Relaxed structures from a DFT study of WO2Cl2 adsorbed on bare Cu(111)

They can include metastable forms and reference structures, such as a clean host or a free molecule. Learned potentials proposed many of the starting structures, and made any amorphous part.

A slab (2 Cl, 64 Cu, 2 O and 1 W atoms), relaxed in r2SCAN+rVV10 with the first 32 atoms held:
69
Lattice="10.07 0 0 -5.035 8.7209 0 0 0 27" pbc="T T F"
Cu 0 1.454 5
Cu 2.518 1.454 5
Cu 5.035 1.454 5
Cu 7.553 1.454 5
Cu -1.259 3.634 5
Cu 1.259 3.634 5
Cu 3.776 3.634 5
Cu 6.294 3.634 5
Cu -2.518 5.814 5
Cu 0 5.814 5
Cu 2.518 5.814 5
Cu 5.035 5.814 5
Cu -3.776 7.994 5
Cu -1.259 7.994 5
Cu 1.259 7.994 5
Cu 3.776 7.994 5
Cu 1.259 0.727 7.056
Cu 3.776 0.727 7.056
Cu 6.294 0.727 7.056
Cu 8.811 0.727 7.056
Cu 0 2.907 7.056
Cu 2.518 2.907 7.056
Cu 5.035 2.907 7.056
Cu 7.553 2.907 7.056
Cu -1.259 5.087 7.056
Cu 1.259 5.087 7.056
Cu 3.776 5.087 7.056
Cu 6.294 5.087 7.056
Cu -2.518 7.267 7.056
Cu 0 7.267 7.056
Cu 2.518 7.267 7.056
Cu 5.035 7.267 7.056
Cu 2.502 0.009 9.113
Cu 5.006 0.015 9.119
Cu 7.508 0.009 9.1
Cu 10.034 0.014 9.077
Cu 1.224 2.202 9.09
Cu 3.757 2.194 9.109
Cu 6.253 2.194 9.106
Cu 8.776 2.212 9.1
Cu -2.528 4.391 9.136
Cu -0.038 4.368 9.073
Cu 2.479 4.386 9.087
Cu 5.007 4.384 9.09
Cu 6.28 6.547 9.124
Cu -1.293 6.569 9.126
Cu 1.22 6.573 9.104
Cu 3.742 6.557 9.094
Cu -0.036 1.452 11.103
Cu 2.45 1.499 11.105
Cu 7.522 1.469 11.087
Cu 1.24 3.656 11.115
Cu 3.729 3.68 11.121
Cu 6.234 3.673 11.096
Cu 0.003 5.809 11.089
Cu 2.483 5.836 11.138
Cu 4.973 5.843 11.121
Cu -3.842 8.039 11.112
Cu 3.738 8.014 11.119
Cu 4.997 1.532 11.171
Cu -1.293 3.602 11.192
Cu -2.591 5.869 11.243
Cu -1.313 8.03 11.172
Cu 1.242 8.011 11.179
Cl 4.943 0.138 13.037
O -1.162 3.527 13.305
W -0.868 5.24 13.325
O -2.407 6.05 13.363
Cl 0.642 5.824 14.89

A slab (2 Cl, 64 Cu, 2 O and 1 W atoms), relaxed in r2SCAN+rVV10 with the first 32 atoms held:
69
Lattice="10.07 0 0 -5.035 8.7209 0 0 0 27" pbc="T T F"
Cu 0 1.454 5
Cu 2.518 1.454 5
Cu 5.035 1.454 5
Cu 7.553 1.454 5
Cu -1.259 3.634 5
Cu 1.259 3.634 5
Cu 3.776 3.634 5
Cu 6.294 3.634 5
Cu -2.518 5.814 5
Cu 0 5.814 5
Cu 2.518 5.814 5
Cu 5.035 5.814 5
Cu -3.776 7.994 5
Cu -1.259 7.994 5
Cu 1.259 7.994 5
Cu 3.776 7.994 5
Cu 1.259 0.727 7.056
Cu 3.776 0.727 7.056
Cu 6.294 0.727 7.056
Cu 8.811 0.727 7.056
Cu 0 2.907 7.056
Cu 2.518 2.907 7.056
Cu 5.035 2.907 7.056
Cu 7.553 2.907 7.056
Cu -1.259 5.087 7.056
Cu 1.259 5.087 7.056
Cu 3.776 5.087 7.056
Cu 6.294 5.087 7.056
Cu -2.518 7.267 7.056
Cu 0 7.267 7.056
Cu 2.518 7.267 7.056
Cu 5.035 7.267 7.056
Cu 2.485 0.013 9.084
Cu 5.006 0.016 9.087
Cu 7.516 0.021 9.082
Cu 10.034 0.021 9.091
Cu 1.222 2.209 9.108
Cu 3.75 2.197 9.093
Cu 6.267 2.222 9.127
Cu 8.777 2.193 9.071
Cu -0.015 4.389 9.118
Cu 2.478 4.375 9.11
Cu 5.019 4.388 9.105
Cu 7.525 4.379 9.106
Cu -1.298 6.54 9.139
Cu 1.204 6.558 9.112
Cu 3.758 6.552 9.104
Cu 6.266 6.551 9.107
Cu -0.053 1.457 11.125
Cu 2.496 1.456 11.113
Cu 4.998 1.468 11.126
Cu 7.518 1.467 11.136
Cu -1.283 3.605 11.084
Cu 3.747 3.635 11.085
Cu 2.468 5.861 11.099
Cu 1.218 8.043 11.116
Cu 3.714 8.038 11.119
Cu -3.82 8.055 11.095
Cu -1.299 8.051 11.109
Cu 1.275 3.626 11.2
Cu 6.256 3.621 11.191
Cu -2.56 5.863 11.168
Cu -0.049 5.878 11.237
Cu 4.936 5.876 11.159
Cl 6.156 5.189 13.017
O 1.276 3.489 13.306
W -0.361 4.075 13.324
O -0.305 5.815 13.352
Cl -1.636 3.064 14.881

A slab (2 Cl, 64 Cu, 2 O and 1 W atoms), relaxed in r2SCAN+rVV10 with the first 32 atoms held:
69
Lattice="10.07 0 0 -5.035 8.7209 0 0 0 27" pbc="T T F"
Cu 0 1.454 5
Cu 2.518 1.454 5
Cu 5.035 1.454 5
Cu 7.553 1.454 5
Cu -1.259 3.634 5
Cu 1.259 3.634 5
Cu 3.776 3.634 5
Cu 6.294 3.634 5
Cu -2.518 5.814 5
Cu 0 5.814 5
Cu 2.518 5.814 5
Cu 5.035 5.814 5
Cu -3.776 7.994 5
Cu -1.259 7.994 5
Cu 1.259 7.994 5
Cu 3.776 7.994 5
Cu 1.259 0.727 7.056
Cu 3.776 0.727 7.056
Cu 6.294 0.727 7.056
Cu 8.811 0.727 7.056
Cu 0 2.907 7.056
Cu 2.518 2.907 7.056
Cu 5.035 2.907 7.056
Cu 7.553 2.907 7.056
Cu -1.259 5.087 7.056
Cu 1.259 5.087 7.056
Cu 3.776 5.087 7.056
Cu 6.294 5.087 7.056
Cu -2.518 7.267 7.056
Cu 0 7.267 7.056
Cu 2.518 7.267 7.056
Cu 5.035 7.267 7.056
Cu 2.488 0.008 9.108
Cu 4.985 0.014 9.114
Cu 7.517 0.021 9.076
Cu 10.057 0.008 9.119
Cu 1.233 2.199 9.098
Cu 3.743 2.193 9.072
Cu 6.262 2.216 9.104
Cu 8.777 2.196 9.088
Cu -0.031 4.377 9.088
Cu 2.487 4.378 9.072
Cu 5.018 4.388 9.126
Cu 7.505 4.388 9.146
Cu 3.754 6.55 9.105
Cu -1.3 6.559 9.101
Cu 1.229 6.562 9.09
Cu 6.256 6.559 9.139
Cu -0.043 1.494 11.126
Cu 2.474 1.503 11.107
Cu 4.988 1.477 11.108
Cu 7.524 1.462 11.111
Cu -1.268 3.639 11.111
Cu 3.688 3.635 11.08
Cu 1.215 3.657 11.14
Cu -0.016 5.821 11.1
Cu 2.445 5.834 11.12
Cu 1.235 8.021 11.11
Cu 3.713 8.046 11.108
Cu 6.277 3.62 11.231
Cu -2.541 5.801 11.165
Cu 4.945 5.871 11.196
Cu -1.249 8.044 11.167
Cu -3.851 8.065 11.174
Cl -2.504 7.283 12.978
O 6.184 3.526 13.341
W 4.557 4.146 13.306
O 4.628 5.883 13.328
Cl 3.161 3.236 14.824

A slab (2 Cl, 64 Cu, 2 O and 1 W atoms), relaxed in r2SCAN+rVV10 with the first 32 atoms held:
69
Lattice="10.07 0 0 -5.035 8.7209 0 0 0 27" pbc="T T F"
Cu 0 1.454 5
Cu 2.518 1.454 5
Cu 5.035 1.454 5
Cu 7.553 1.454 5
Cu -1.259 3.634 5
Cu 1.259 3.634 5
Cu 3.776 3.634 5
Cu 6.294 3.634 5
Cu -2.518 5.814 5
Cu 0 5.814 5
Cu 2.518 5.814 5
Cu 5.035 5.814 5
Cu -3.776 7.994 5
Cu -1.259 7.994 5
Cu 1.259 7.994 5
Cu 3.776 7.994 5
Cu 1.259 0.727 7.056
Cu 3.776 0.727 7.056
Cu 6.294 0.727 7.056
Cu 8.811 0.727 7.056
Cu 0 2.907 7.056
Cu 2.518 2.907 7.056
Cu 5.035 2.907 7.056
Cu 7.553 2.907 7.056
Cu -1.259 5.087 7.056
Cu 1.259 5.087 7.056
Cu 3.776 5.087 7.056
Cu 6.294 5.087 7.056
Cu -2.518 7.267 7.056
Cu 0 7.267 7.056
Cu 2.518 7.267 7.056
Cu 5.035 7.267 7.056
Cu 2.499 0.005 9.102
Cu 5.002 0.014 9.115
Cu 7.509 0.009 9.111
Cu 10.041 0.013 9.076
Cu 1.225 2.209 9.103
Cu 3.755 2.192 9.102
Cu 6.253 2.193 9.107
Cu 8.782 2.2 9.09
Cu -0.028 4.366 9.077
Cu 2.464 4.393 9.133
Cu 5.005 4.382 9.089
Cu 7.531 4.382 9.087
Cu 3.728 6.548 9.123
Cu -1.284 6.567 9.104
Cu 1.227 6.568 9.122
Cu 6.264 6.555 9.092
Cu -0.054 1.45 11.104
Cu 2.466 1.464 11.084
Cu 7.538 1.499 11.107
Cu -1.326 3.65 11.119
Cu 3.755 3.671 11.095
Cu 6.261 3.678 11.118
Cu -2.569 5.829 11.137
Cu -0.084 5.801 11.088
Cu 5.013 5.841 11.12
Cu -3.823 8.011 11.117
Cu 3.757 8.036 11.112
Cu 5.003 1.533 11.168
Cu 1.212 3.598 11.192
Cu 2.503 5.872 11.236
Cu -1.324 7.996 11.186
Cu 1.233 8.037 11.159
Cl 4.995 0.133 13.027
O 1.115 3.525 13.294
W 0.785 5.233 13.325
O 2.306 6.075 13.364
Cl -0.746 5.797 14.877

A slab (2 Cl, 64 Cu, 2 O and 1 W atoms), relaxed in r2SCAN+rVV10 with the first 32 atoms held:
69
Lattice="10.07 0 0 -5.035 8.7209 0 0 0 27" pbc="T T F"
Cu 0 1.454 5
Cu 2.518 1.454 5
Cu 5.035 1.454 5
Cu 7.553 1.454 5
Cu -1.259 3.634 5
Cu 1.259 3.634 5
Cu 3.776 3.634 5
Cu 6.294 3.634 5
Cu -2.518 5.814 5
Cu 0 5.814 5
Cu 2.518 5.814 5
Cu 5.035 5.814 5
Cu -3.776 7.994 5
Cu -1.259 7.994 5
Cu 1.259 7.994 5
Cu 3.776 7.994 5
Cu 1.259 0.727 7.056
Cu 3.776 0.727 7.056
Cu 6.294 0.727 7.056
Cu 8.811 0.727 7.056
Cu 0 2.907 7.056
Cu 2.518 2.907 7.056
Cu 5.035 2.907 7.056
Cu 7.553 2.907 7.056
Cu -1.259 5.087 7.056
Cu 1.259 5.087 7.056
Cu 3.776 5.087 7.056
Cu 6.294 5.087 7.056
Cu -2.518 7.267 7.056
Cu 0 7.267 7.056
Cu 2.518 7.267 7.056
Cu 5.035 7.267 7.056
Cu 2.479 0.036 9.124
Cu 4.997 0.02 9.094
Cu 7.516 0.024 9.092
Cu 10.035 0.02 9.095
Cu 1.234 2.196 9.119
Cu 3.727 2.197 9.118
Cu 6.258 2.203 9.088
Cu 8.774 2.204 9.088
Cu -0.039 4.379 9.089
Cu 2.48 4.381 9.096
Cu 5 4.379 9.09
Cu 7.516 4.381 9.093
Cu -1.296 6.562 9.092
Cu 1.221 6.562 9.094
Cu 3.74 6.562 9.097
Cu 6.257 6.562 9.093
Cu -0.07 1.482 11.105
Cu 5.011 1.482 11.104
Cu 7.505 1.482 11.126
Cu -1.308 3.662 11.124
Cu 1.202 3.68 11.115
Cu 3.738 3.679 11.114
Cu 6.249 3.661 11.125
Cu -2.564 5.833 11.121
Cu -0.046 5.836 11.12
Cu 2.47 5.845 11.129
Cu 4.986 5.836 11.122
Cu -3.83 8.005 11.124
Cu -1.299 8.004 11.123
Cu 1.219 8.02 11.119
Cu 3.722 8.02 11.121
Cu 2.471 1.485 11.236
O 2.466 1.634 13.309
Cl -4.472 7.869 14.209
Cl -0.638 7.887 14.212
W 2.474 0.311 14.429
O 2.469 0.97 15.987

A slab (2 Cl, 64 Cu, 2 O and 1 W atoms), relaxed in r2SCAN+rVV10 with the first 32 atoms held:
69
Lattice="10.07 0 0 -5.035 8.7209 0 0 0 27" pbc="T T F"
Cu 0 1.454 5
Cu 2.518 1.454 5
Cu 5.035 1.454 5
Cu 7.553 1.454 5
Cu -1.259 3.634 5
Cu 1.259 3.634 5
Cu 3.776 3.634 5
Cu 6.294 3.634 5
Cu -2.518 5.814 5
Cu 0 5.814 5
Cu 2.518 5.814 5
Cu 5.035 5.814 5
Cu -3.776 7.994 5
Cu -1.259 7.994 5
Cu 1.259 7.994 5
Cu 3.776 7.994 5
Cu 1.259 0.727 7.056
Cu 3.776 0.727 7.056
Cu 6.294 0.727 7.056
Cu 8.811 0.727 7.056
Cu 0 2.907 7.056
Cu 2.518 2.907 7.056
Cu 5.035 2.907 7.056
Cu 7.553 2.907 7.056
Cu -1.259 5.087 7.056
Cu 1.259 5.087 7.056
Cu 3.776 5.087 7.056
Cu 6.294 5.087 7.056
Cu -2.518 7.267 7.056
Cu 0 7.267 7.056
Cu 2.518 7.267 7.056
Cu 5.035 7.267 7.056
Cu 2.497 0.013 9.103
Cu 4.994 0.018 9.078
Cu 7.528 0.011 9.107
Cu 10.023 0.016 9.103
Cu 1.221 2.201 9.079
Cu 3.747 2.196 9.091
Cu 6.265 2.188 9.09
Cu 8.777 2.199 9.088
Cu -0.035 4.398 9.119
Cu 2.486 4.394 9.113
Cu 5.006 4.391 9.108
Cu 7.527 4.377 9.089
Cu -1.265 6.572 9.135
Cu 1.237 6.552 9.121
Cu 3.745 6.563 9.117
Cu 6.258 6.556 9.103
Cu -0.048 1.491 11.116
Cu 2.456 1.504 11.107
Cu 5.003 1.504 11.119
Cu 7.51 1.493 11.139
Cu -1.305 3.642 11.119
Cu 1.217 3.633 11.111
Cu 3.74 3.626 11.105
Cu 6.273 3.643 11.123
Cu -2.552 5.814 11.096
Cu -3.826 8.039 11.085
Cu 1.21 8.074 11.089
Cu -0.025 5.803 11.237
Cu 2.488 5.814 11.166
Cu 5.043 5.808 11.162
Cu -1.354 8.058 11.2
Cu 3.738 8.051 11.186
Cl 3.838 6.496 13.03
W 0.281 7.602 13.323
O -1.355 8.193 13.3
O 0.226 5.863 13.358
Cl 1.552 8.623 14.876

A slab (2 Cl, 64 Cu, 2 O and 1 W atoms), relaxed in r2SCAN+rVV10 with the first 32 atoms held:
69
Lattice="10.07 0 0 -5.035 8.7209 0 0 0 27" pbc="T T F"
Cu 0 1.454 5
Cu 2.518 1.454 5
Cu 5.035 1.454 5
Cu 7.553 1.454 5
Cu -1.259 3.634 5
Cu 1.259 3.634 5
Cu 3.776 3.634 5
Cu 6.294 3.634 5
Cu -2.518 5.814 5
Cu 0 5.814 5
Cu 2.518 5.814 5
Cu 5.035 5.814 5
Cu -3.776 7.994 5
Cu -1.259 7.994 5
Cu 1.259 7.994 5
Cu 3.776 7.994 5
Cu 1.259 0.727 7.056
Cu 3.776 0.727 7.056
Cu 6.294 0.727 7.056
Cu 8.811 0.727 7.056
Cu 0 2.907 7.056
Cu 2.518 2.907 7.056
Cu 5.035 2.907 7.056
Cu 7.553 2.907 7.056
Cu -1.259 5.087 7.056
Cu 1.259 5.087 7.056
Cu 3.776 5.087 7.056
Cu 6.294 5.087 7.056
Cu -2.518 7.267 7.056
Cu 0 7.267 7.056
Cu 2.518 7.267 7.056
Cu 5.035 7.267 7.056
Cu 2.482 0.007 9.111
Cu 5.015 0.018 9.086
Cu 7.507 0.016 9.113
Cu 10.055 0.015 9.103
Cu 1.233 2.198 9.099
Cu 3.746 2.188 9.09
Cu 6.259 2.198 9.091
Cu 8.781 2.201 9.083
Cu -0.031 4.384 9.099
Cu 2.483 4.377 9.091
Cu 5.002 4.389 9.111
Cu 7.518 4.395 9.117
Cu -1.31 6.553 9.09
Cu 1.219 6.578 9.108
Cu 3.757 6.554 9.107
Cu 6.265 6.561 9.125
Cu -0.042 1.497 11.118
Cu 2.48 1.484 11.133
Cu 4.984 1.481 11.123
Cu 7.529 1.507 11.111
Cu 3.718 3.637 11.116
Cu 6.247 3.625 11.111
Cu -1.298 3.651 11.127
Cu 1.214 3.656 11.127
Cu -0.058 5.828 11.125
Cu 2.459 5.816 11.103
Cu -1.282 8.012 11.091
Cu 3.738 8.036 11.089
Cu -2.55 5.822 11.198
Cu 4.951 5.797 11.17
Cu 1.261 8.037 11.219
Cu -3.815 8.057 11.183
Cl 6.074 6.598 13.029
O 1.299 8.16 13.306
W -0.387 7.71 13.397
O 3.783 0.219 14.192
Cl -0.661 5.693 14.386

A slab (2 Cl, 64 Cu, 2 O and 1 W atoms), relaxed in r2SCAN+rVV10 with the first 32 atoms held:
69
Lattice="10.07 0 0 -5.035 8.7209 0 0 0 27" pbc="T T F"
Cu 0 1.454 5
Cu 2.518 1.454 5
Cu 5.035 1.454 5
Cu 7.553 1.454 5
Cu -1.259 3.634 5
Cu 1.259 3.634 5
Cu 3.776 3.634 5
Cu 6.294 3.634 5
Cu -2.518 5.814 5
Cu 0 5.814 5
Cu 2.518 5.814 5
Cu 5.035 5.814 5
Cu -3.776 7.994 5
Cu -1.259 7.994 5
Cu 1.259 7.994 5
Cu 3.776 7.994 5
Cu 1.259 0.727 7.056
Cu 3.776 0.727 7.056
Cu 6.294 0.727 7.056
Cu 8.811 0.727 7.056
Cu 0 2.907 7.056
Cu 2.518 2.907 7.056
Cu 5.035 2.907 7.056
Cu 7.553 2.907 7.056
Cu -1.259 5.087 7.056
Cu 1.259 5.087 7.056
Cu 3.776 5.087 7.056
Cu 6.294 5.087 7.056
Cu -2.518 7.267 7.056
Cu 0 7.267 7.056
Cu 2.518 7.267 7.056
Cu 5.035 7.267 7.056
Cu 2.498 0.008 9.106
Cu 4.998 0.007 9.116
Cu 7.502 0.006 9.121
Cu 10.046 0.022 9.088
Cu 1.222 2.205 9.082
Cu 3.748 2.203 9.084
Cu 6.262 2.198 9.095
Cu 8.787 2.196 9.087
Cu -0.021 4.387 9.14
Cu 2.484 4.353 9.141
Cu 4.988 4.373 9.118
Cu 7.522 4.382 9.084
Cu -1.286 6.563 9.106
Cu 1.221 6.557 9.106
Cu 3.747 6.559 9.087
Cu 6.265 6.563 9.083
Cu 2.465 1.449 11.083
Cu -0.057 1.456 11.117
Cu 5.009 1.492 11.095
Cu 7.521 1.486 11.118
Cu -1.336 3.642 11.109
Cu 6.271 3.662 11.116
Cu -2.591 5.828 11.099
Cu 2.51 5.847 11.084
Cu 5.004 5.859 11.116
Cu -3.837 8.018 11.132
Cu 3.752 8.018 11.124
Cu 1.173 3.656 11.216
Cu 3.78 3.67 11.224
Cu -0.062 5.81 11.154
Cu -1.341 8.037 11.189
Cu 1.263 8.045 11.184
Cl 0.007 7.239 12.997
W 2.457 2.477 13.31
O 1.055 3.511 13.326
O 3.883 3.473 13.358
Cl 2.425 0.803 14.817

A slab (2 Cl, 64 Cu, 2 O and 1 W atoms), relaxed in rev-vdW-DF2 with the first 32 atoms held:
69
Lattice="10.204 0 0 -5.102 8.8369 0 0 0 27.3591" pbc="T T F"
Cu 0 1.473 5.066
Cu 2.551 1.473 5.066
Cu 5.102 1.473 5.066
Cu 7.653 1.473 5.066
Cu -1.276 3.682 5.066
Cu 1.276 3.682 5.066
Cu 3.826 3.682 5.066
Cu 6.378 3.682 5.066
Cu -2.551 5.891 5.066
Cu 0 5.891 5.066
Cu 2.551 5.891 5.066
Cu 5.102 5.891 5.066
Cu -3.826 8.1 5.066
Cu -1.276 8.1 5.066
Cu 1.276 8.1 5.066
Cu 3.826 8.1 5.066
Cu 1.276 0.737 7.15
Cu 3.826 0.737 7.15
Cu 6.378 0.737 7.15
Cu 8.928 0.737 7.15
Cu 0 2.946 7.15
Cu 2.551 2.946 7.15
Cu 5.102 2.946 7.15
Cu 7.653 2.946 7.15
Cu -1.276 5.155 7.15
Cu 1.276 5.155 7.15
Cu 3.826 5.155 7.15
Cu 6.378 5.155 7.15
Cu -2.551 7.364 7.15
Cu 0 7.364 7.15
Cu 2.552 7.364 7.15
Cu 5.102 7.364 7.15
Cu 2.517 0.034 9.237
Cu 5.069 0.018 9.21
Cu 7.62 0.021 9.212
Cu 10.171 0.019 9.212
Cu 1.255 2.223 9.239
Cu 3.78 2.223 9.238
Cu 6.346 2.231 9.208
Cu 8.894 2.231 9.208
Cu -0.035 4.436 9.209
Cu 2.518 4.437 9.214
Cu 5.071 4.436 9.21
Cu 7.62 4.437 9.213
Cu -1.31 6.646 9.209
Cu 1.242 6.647 9.214
Cu 3.794 6.647 9.216
Cu 6.345 6.646 9.21
Cu -0.062 1.496 11.256
Cu 5.083 1.496 11.254
Cu 7.613 1.497 11.277
Cu -1.318 3.706 11.274
Cu 1.226 3.725 11.262
Cu 3.795 3.724 11.262
Cu 6.34 3.706 11.275
Cu -2.591 5.91 11.272
Cu -0.041 5.912 11.271
Cu 2.51 5.92 11.278
Cu 5.061 5.912 11.273
Cu -3.875 8.108 11.261
Cu -1.308 8.107 11.259
Cu 1.24 8.123 11.271
Cu 3.781 8.123 11.273
Cu 2.511 1.499 11.384
O 2.514 1.587 13.493
Cl -0.628 8.043 14.548
Cl -4.449 7.976 14.563
W 2.543 0.357 14.729
O 2.536 1.141 16.243

A slab (2 Cl, 64 Cu, 2 O and 1 W atoms), relaxed in vdW-DF2 with the first 32 atoms held:
69
Lattice="10.6168 0 0 -5.3084 9.1944 0 0 0 28.4661" pbc="T T F"
Cu 0 1.533 5.271
Cu 2.655 1.533 5.271
Cu 5.308 1.533 5.271
Cu 7.963 1.533 5.271
Cu -1.327 3.831 5.271
Cu 1.327 3.831 5.271
Cu 3.981 3.831 5.271
Cu 6.636 3.831 5.271
Cu -2.655 6.13 5.271
Cu 0 6.13 5.271
Cu 2.655 6.13 5.271
Cu 5.308 6.13 5.271
Cu -3.981 8.428 5.271
Cu -1.327 8.428 5.271
Cu 1.327 8.428 5.271
Cu 3.981 8.428 5.271
Cu 1.327 0.766 7.439
Cu 3.981 0.766 7.439
Cu 6.636 0.766 7.439
Cu 9.289 0.766 7.439
Cu 0 3.065 7.439
Cu 2.655 3.065 7.439
Cu 5.308 3.065 7.439
Cu 7.963 3.065 7.439
Cu -1.327 5.363 7.439
Cu 1.327 5.363 7.439
Cu 3.981 5.363 7.439
Cu 6.636 5.363 7.439
Cu -2.655 7.662 7.439
Cu 0 7.662 7.439
Cu 2.655 7.662 7.439
Cu 5.308 7.662 7.439
Cu 2.63 0.031 9.609
Cu 5.288 0.013 9.578
Cu 7.94 0.014 9.586
Cu 10.593 0.013 9.581
Cu 1.318 2.305 9.615
Cu 3.943 2.305 9.615
Cu 6.614 2.314 9.579
Cu 9.266 2.315 9.58
Cu -0.025 4.608 9.58
Cu 2.631 4.61 9.585
Cu 5.288 4.608 9.581
Cu 7.94 4.609 9.585
Cu -1.351 6.905 9.577
Cu 1.304 6.909 9.586
Cu 3.958 6.909 9.588
Cu 6.614 6.906 9.579
Cu -0.047 1.543 11.72
Cu 5.311 1.544 11.715
Cu 7.94 1.547 11.743
Cu -1.353 3.846 11.74
Cu 6.616 3.845 11.741
Cu 1.294 3.867 11.724
Cu 3.969 3.866 11.724
Cu -2.676 6.139 11.737
Cu -0.024 6.142 11.741
Cu 2.63 6.149 11.745
Cu 5.286 6.141 11.739
Cu -4.017 8.421 11.712
Cu -1.337 8.42 11.708
Cu 1.309 8.44 11.74
Cu 3.953 8.44 11.742
Cu 2.632 1.548 11.851
O 2.632 1.577 14.089
Cl -4.405 8.308 15.437
Cl -0.578 8.602 15.419
W 2.721 0.513 15.492
O 2.655 1.48 16.923

The free adsorbate (2 Cl, 2 O and 1 W atoms), relaxed in rev-vdW-DF2:
5
pbc="F F F"
W -0.046 0.07 0.012
O -0.258 1.357 -1.091
O -0.947 0.467 1.408
Cl 2.134 -0.077 0.561
Cl -0.884 -1.817 -0.891

The free adsorbate (2 Cl, 2 O and 1 W atoms), relaxed in vdW-DF2:
5
pbc="F F F"
W -0.051 0.077 0.014
O -0.262 1.379 -1.107
O -0.962 0.475 1.43
Cl 2.167 -0.083 0.568
Cl -0.892 -1.847 -0.904

A slab (2 Cl, 64 Cu, 2 O and 1 W atoms), relaxed in rev-vdW-DF2 with the first 32 atoms held:
69
Lattice="10.204 0 0 -5.102 8.8369 0 0 0 27.3591" pbc="T T F"
Cu 0 1.473 5.066
Cu 2.551 1.473 5.066
Cu 5.102 1.473 5.066
Cu 7.653 1.473 5.066
Cu -1.276 3.682 5.066
Cu 1.276 3.682 5.066
Cu 3.826 3.682 5.066
Cu 6.378 3.682 5.066
Cu -2.551 5.891 5.066
Cu 0 5.891 5.066
Cu 2.551 5.891 5.066
Cu 5.102 5.891 5.066
Cu -3.826 8.1 5.066
Cu -1.276 8.1 5.066
Cu 1.276 8.1 5.066
Cu 3.826 8.1 5.066
Cu 1.276 0.737 7.15
Cu 3.826 0.737 7.15
Cu 6.378 0.737 7.15
Cu 8.928 0.737 7.15
Cu 0 2.946 7.15
Cu 2.551 2.946 7.15
Cu 5.102 2.946 7.15
Cu 7.653 2.946 7.15
Cu -1.276 5.155 7.15
Cu 1.276 5.155 7.15
Cu 3.826 5.155 7.15
Cu 6.378 5.155 7.15
Cu -2.551 7.364 7.15
Cu 0 7.364 7.15
Cu 2.552 7.364 7.15
Cu 5.102 7.364 7.15
Cu 2.534 0.01 9.228
Cu 5.068 0.004 9.234
Cu 7.604 0.004 9.241
Cu 10.181 0.021 9.205
Cu 1.242 2.231 9.201
Cu 3.8 2.23 9.202
Cu 6.349 2.225 9.213
Cu 8.907 2.222 9.206
Cu 5.056 4.429 9.236
Cu 7.625 4.438 9.201
Cu -1.301 6.649 9.225
Cu 1.239 6.643 9.225
Cu 3.8 6.645 9.204
Cu 6.351 6.647 9.2
Cu -0.018 4.443 9.259
Cu 2.519 4.41 9.255
Cu 2.503 1.471 11.24
Cu 5.079 1.509 11.24
Cu -2.622 5.9 11.245
Cu 2.549 5.918 11.227
Cu -0.051 1.472 11.264
Cu 7.626 1.503 11.267
Cu -1.348 3.686 11.256
Cu 6.357 3.706 11.263
Cu -0.058 5.879 11.299
Cu 5.075 5.932 11.265
Cu -3.883 8.122 11.276
Cu -1.357 8.143 11.329
Cu 3.807 8.119 11.273
Cu 1.287 8.15 11.329
Cu 1.198 3.701 11.359
Cu 3.829 3.714 11.363
Cl 0.004 7.338 13.151
W 2.497 2.534 13.489
O 1.082 3.562 13.527
O 3.929 3.532 13.567
Cl 2.47 0.822 14.965

A slab (2 Cl, 64 Cu, 2 O and 1 W atoms), relaxed in vdW-DF2 with the first 32 atoms held:
69
Lattice="10.6168 0 0 -5.3084 9.1944 0 0 0 28.4661" pbc="T T F"
Cu 0 1.533 5.271
Cu 2.655 1.533 5.271
Cu 5.308 1.533 5.271
Cu 7.963 1.533 5.271
Cu -1.327 3.831 5.271
Cu 1.327 3.831 5.271
Cu 3.981 3.831 5.271
Cu 6.636 3.831 5.271
Cu -2.655 6.13 5.271
Cu 0 6.13 5.271
Cu 2.655 6.13 5.271
Cu 5.308 6.13 5.271
Cu -3.981 8.428 5.271
Cu -1.327 8.428 5.271
Cu 1.327 8.428 5.271
Cu 3.981 8.428 5.271
Cu 1.327 0.766 7.439
Cu 3.981 0.766 7.439
Cu 6.636 0.766 7.439
Cu 9.289 0.766 7.439
Cu 0 3.065 7.439
Cu 2.655 3.065 7.439
Cu 5.308 3.065 7.439
Cu 7.963 3.065 7.439
Cu -1.327 5.363 7.439
Cu 1.327 5.363 7.439
Cu 3.981 5.363 7.439
Cu 6.636 5.363 7.439
Cu -2.655 7.662 7.439
Cu 0 7.662 7.439
Cu 2.655 7.662 7.439
Cu 5.308 7.662 7.439
Cu 2.648 0.021 9.619
Cu 10.603 0.015 9.564
Cu 1.307 2.311 9.579
Cu 3.957 2.309 9.572
Cu 6.62 2.311 9.575
Cu 9.277 2.307 9.566
Cu -0.004 4.619 9.643
Cu 2.625 4.58 9.616
Cu 5.267 4.599 9.604
Cu 7.943 4.611 9.565
Cu -1.343 6.912 9.603
Cu 1.293 6.908 9.611
Cu 3.967 6.911 9.565
Cu 6.615 6.91 9.564
Cu -0.026 9.185 9.612
Cu 2.608 9.188 9.616
Cu -0.049 1.515 11.7
Cu 5.318 1.569 11.671
Cu 7.956 1.561 11.726
Cu -1.392 3.82 11.71
Cu 6.623 3.846 11.724
Cu -2.729 6.119 11.693
Cu 2.687 6.138 11.668
Cu 5.294 6.153 11.731
Cu -4.035 8.437 11.725
Cu 3.985 8.432 11.732
Cu 2.625 1.538 11.759
Cu 1.274 3.846 11.823
Cu 3.995 3.851 11.794
Cu -0.055 6.074 11.767
Cu -1.429 8.475 11.779
Cu 1.392 8.489 11.797
Cl 0.012 7.643 13.659
W 2.594 2.601 14.116
O 1.189 3.672 14.128
O 4.067 3.539 14.293
Cl 2.452 0.789 15.527
